Relaxed structures: I4/mmm In(101) on Fm-3m Co2FeAl(100)

5 cells of In(101) on 3 of Co2FeAl(100), with [1-3-1] along [001]; the film is strained by +1.9% and −1.6% in the plane and +0.0% along its normal. The learned potential PET-MAD placed the film on the substrate, for up to three pairs of terminations. DFT then relaxed up to 6 Å on each side of the interface, with the rest of the substrate held and the rest of the film rigid, and the same atoms of each slab alone.

The interface (15 Al, 30 Co, 15 Fe and 25 In atoms), relaxed in r2SCAN+rVV10:
85
Lattice="3.9907 3.9907 0 -7.9814 3.9907 0 0 0 40.32" pbc="T T F"
Al 0 0 7.452
Fe -1.995 1.995 7.452
Fe 1.995 1.995 7.452
Al -3.991 3.991 7.452
Al 0 3.991 7.452
Fe -1.995 5.986 7.452
Co -3.991 1.995 8.863
Co 0 1.995 8.863
Co -5.986 3.991 8.863
Co -1.995 3.991 8.863
Co 1.995 3.991 8.863
Co -3.991 5.986 8.863
Fe 0 0 10.274
Al -1.995 1.995 10.274
Al 1.995 1.995 10.274
Fe -3.991 3.991 10.274
Fe 0 3.991 10.274
Al -1.995 5.986 10.274
Co -3.991 1.995 11.685
Co 0 1.995 11.685
Co -5.986 3.991 11.685
Co -1.995 3.991 11.685
Co 1.995 3.991 11.685
Co -3.991 5.986 11.685
Al 0 0 13.096
Fe -1.995 1.995 13.096
Fe 1.995 1.995 13.096
Al -3.991 3.991 13.096
Al 0 3.991 13.096
Fe -1.995 5.986 13.096
Co -3.991 1.995 14.506
Co 0 1.995 14.506
Co -5.986 3.991 14.506
Co -1.995 3.991 14.506
Co 1.995 3.991 14.506
Co -3.991 5.986 14.506
Al -2.004 2.004 15.916
Fe -7.98 3.99 15.91
Fe -3.987 3.987 15.918
Fe -0.004 3.994 15.917
Al -5.985 5.985 15.911
Al -1.986 5.977 15.917
Co -3.99 1.995 17.344
Co -0.014 2.003 17.319
Co -5.977 3.975 17.32
Co -1.996 3.99 17.344
Co 1.988 4.005 17.319
Co -3.974 5.976 17.319
Al -0.002 0.001 18.673
Al -3.981 3.98 18.746
Al -0.006 3.995 18.737
Fe -5.983 5.985 18.674
Fe -1.986 1.986 18.783
Fe -2.004 5.994 18.783
Co 0.157 1.97 20.13
Co 2.02 3.851 20.12
Co -6.017 4.123 20.114
Co -4.133 6.014 20.121
Co -1.983 3.99 20.157
Co -0.001 5.973 20.152
In -2.021 2.021 21.837
In -1.966 5.96 21.847
In -3.992 7.979 21.942
In 0.202 3.792 22.002
In -4.172 4.174 21.96
In -2.438 2.245 24.807
In 0.777 2.945 24.778
In -4.877 4.641 24.789
In -1.643 5.418 24.798
In -4.067 7.795 24.837
In -4.28 2.855 27.446
In -1.088 3.653 27.446
In 2.105 4.452 27.446
In -6.675 5.25 27.446
In -3.482 6.048 27.446
In -0.532 1.777 30.075
In -6.119 3.373 30.075
In -2.926 4.171 30.075
In 0.266 4.969 30.075
In -5.321 6.565 30.075
In -2.367 2.314 32.779
In 0.825 3.112 32.779
In -4.761 4.708 32.779
In -1.569 5.507 32.779
In -3.963 7.901 32.779

The slab of Fm-3m Co2FeAl(100) alone (15 Al, 30 Co and 15 Fe atoms), relaxed in r2SCAN+rVV10:
60
Lattice="3.9907 3.9907 0 -7.9814 3.9907 0 0 0 25.92" pbc="T T F"
Al 0 0 6.611
Fe -1.995 1.995 6.611
Fe 1.995 1.995 6.611
Al -3.991 3.991 6.611
Al 0 3.991 6.611
Fe -1.995 5.986 6.611
Co -3.991 1.995 8.022
Co 0 1.995 8.022
Co -5.986 3.991 8.022
Co -1.995 3.991 8.022
Co 1.995 3.991 8.022
Co -3.991 5.986 8.022
Fe 0 0 9.433
Al -1.995 1.995 9.433
Al 1.995 1.995 9.433
Fe -3.991 3.991 9.433
Fe 0 3.991 9.433
Al -1.995 5.986 9.433
Co -3.991 1.995 10.844
Co 0 1.995 10.844
Co -5.986 3.991 10.844
Co -1.995 3.991 10.844
Co 1.995 3.991 10.844
Co -3.991 5.986 10.844
Al 0 0 12.255
Fe -1.995 1.995 12.255
Fe 1.995 1.995 12.255
Al -3.991 3.991 12.255
Al 0 3.991 12.255
Fe -1.995 5.986 12.255
Co -3.991 1.995 13.666
Co 0 1.995 13.666
Co -5.986 3.991 13.666
Co -1.995 3.991 13.666
Co 1.995 3.991 13.666
Co -3.991 5.986 13.666
Fe 0 0 15.07
Al -1.995 1.995 15.062
Al 1.995 1.995 15.062
Fe -3.99 3.99 15.07
Fe 0 3.99 15.07
Al -1.995 5.986 15.062
Co -3.991 1.995 16.498
Co 0 1.995 16.498
Co -5.985 3.991 16.498
Co -1.995 3.991 16.498
Co 1.996 3.991 16.498
Co -3.991 5.986 16.498
Al 0 0 17.917
Fe -1.995 1.995 17.874
Fe 1.995 1.995 17.874
Al -3.99 3.99 17.917
Al 0 3.99 17.917
Fe -1.995 5.986 17.874
Co -3.99 1.995 19.424
Co 0 1.995 19.424
Co -5.986 3.99 19.423
Co -1.995 3.99 19.423
Co 1.996 3.99 19.423
Co -3.99 5.986 19.424

The strained slab of I4/mmm In(101) alone (25 In atoms), relaxed in r2SCAN+rVV10:
25
Lattice="3.9907 3.9907 0 -7.9814 3.9907 0 0 0 24" pbc="T T F"
In -0.55 1.557 6.615
In -6.137 3.153 6.615
In -2.944 3.951 6.617
In 0.248 4.75 6.615
In -5.339 6.345 6.615
In -2.316 2.193 9.306
In 0.877 2.992 9.306
In -4.711 4.588 9.306
In -1.518 5.387 9.306
In -3.912 7.781 9.306
In -4.216 2.775 11.988
In -1.023 3.573 11.988
In 2.169 4.371 11.988
In -6.61 5.169 11.988
In -3.418 5.968 11.988
In -0.467 1.696 14.617
In -6.054 3.292 14.617
In -2.862 4.091 14.617
In 0.331 4.889 14.617
In -5.256 6.485 14.617
In -2.302 2.234 17.321
In 0.89 3.032 17.321
In -4.697 4.628 17.321
In -1.504 5.426 17.321
In -3.899 7.821 17.321

The interface (15 Al, 30 Co, 15 Fe and 25 In atoms), relaxed in r2SCAN+rVV10:
85
Lattice="3.9907 3.9907 0 -7.9814 3.9907 0 0 0 40.32" pbc="T T F"
Co -3.991 1.995 7.417
Co 0 1.995 7.417
Co -5.986 3.991 7.417
Co -1.995 3.991 7.417
Co 1.995 3.991 7.417
Co -3.991 5.986 7.417
Fe 0 0 8.828
Al -1.995 1.995 8.828
Al 1.995 1.995 8.828
Fe -3.991 3.991 8.828
Fe 0 3.991 8.828
Al -1.995 5.986 8.828
Co -3.991 1.995 10.239
Co 0 1.995 10.239
Co -5.986 3.991 10.239
Co -1.995 3.991 10.239
Co 1.995 3.991 10.239
Co -3.991 5.986 10.239
Al 0 0 11.65
Fe -1.995 1.995 11.65
Fe 1.995 1.995 11.65
Al -3.991 3.991 11.65
Al 0 3.991 11.65
Fe -1.995 5.986 11.65
Co -3.991 1.995 13.061
Co 0 1.995 13.061
Co -5.986 3.991 13.061
Co -1.995 3.991 13.061
Co 1.995 3.991 13.061
Co -3.991 5.986 13.061
Fe 0 0 14.472
Al -1.995 1.995 14.472
Al 1.995 1.995 14.472
Fe -3.991 3.991 14.472
Fe 0 3.991 14.472
Al -1.995 5.986 14.472
Co -0.001 1.996 15.89
Co -5.985 3.989 15.891
Co -1.996 3.99 15.891
Co 1.992 3.992 15.89
Co -3.991 5.985 15.89
Co 0 5.985 15.89
Fe -1.998 1.997 17.282
Fe 1.994 1.994 17.276
Al -3.983 3.991 17.284
Al -0.009 3.987 17.286
Al 3.989 3.99 17.277
Fe -1.994 5.982 17.282
Co -0.008 1.992 18.746
Co -5.985 3.998 18.722
Co 1.991 3.979 18.724
Co -3.983 5.986 18.74
Co -0.004 5.984 18.733
Co -1.996 3.99 18.773
Al -2.023 1.956 20.13
Fe -4.014 3.988 20.091
Fe 0.023 3.99 20.104
Al -5.98 5.983 20.119
Al -1.974 6.026 20.137
Fe -3.995 7.976 20.064
In -2 4.01 22.279
In 0.197 1.688 22.366
In -4.192 6.373 22.407
In -5.169 3.393 22.613
In 1.164 4.68 22.618
In -1.004 2.759 25.149
In 2.244 3.499 25.22
In -6.615 4.369 25.191
In -3.344 5.12 25.175
In -0.177 5.925 25.223
In -0.546 0.996 27.904
In -2.94 3.39 27.904
In 0.252 4.189 27.904
In -5.335 5.785 27.904
In -2.142 6.583 27.904
In -2.385 1.513 30.533
In 0.808 2.312 30.533
In -4.779 3.908 30.533
In -1.586 4.706 30.533
In -3.981 7.1 30.533
In -1.027 2.849 33.237
In 2.165 3.647 33.237
In -6.614 4.445 33.237
In -3.421 5.244 33.237
In -0.229 6.042 33.237
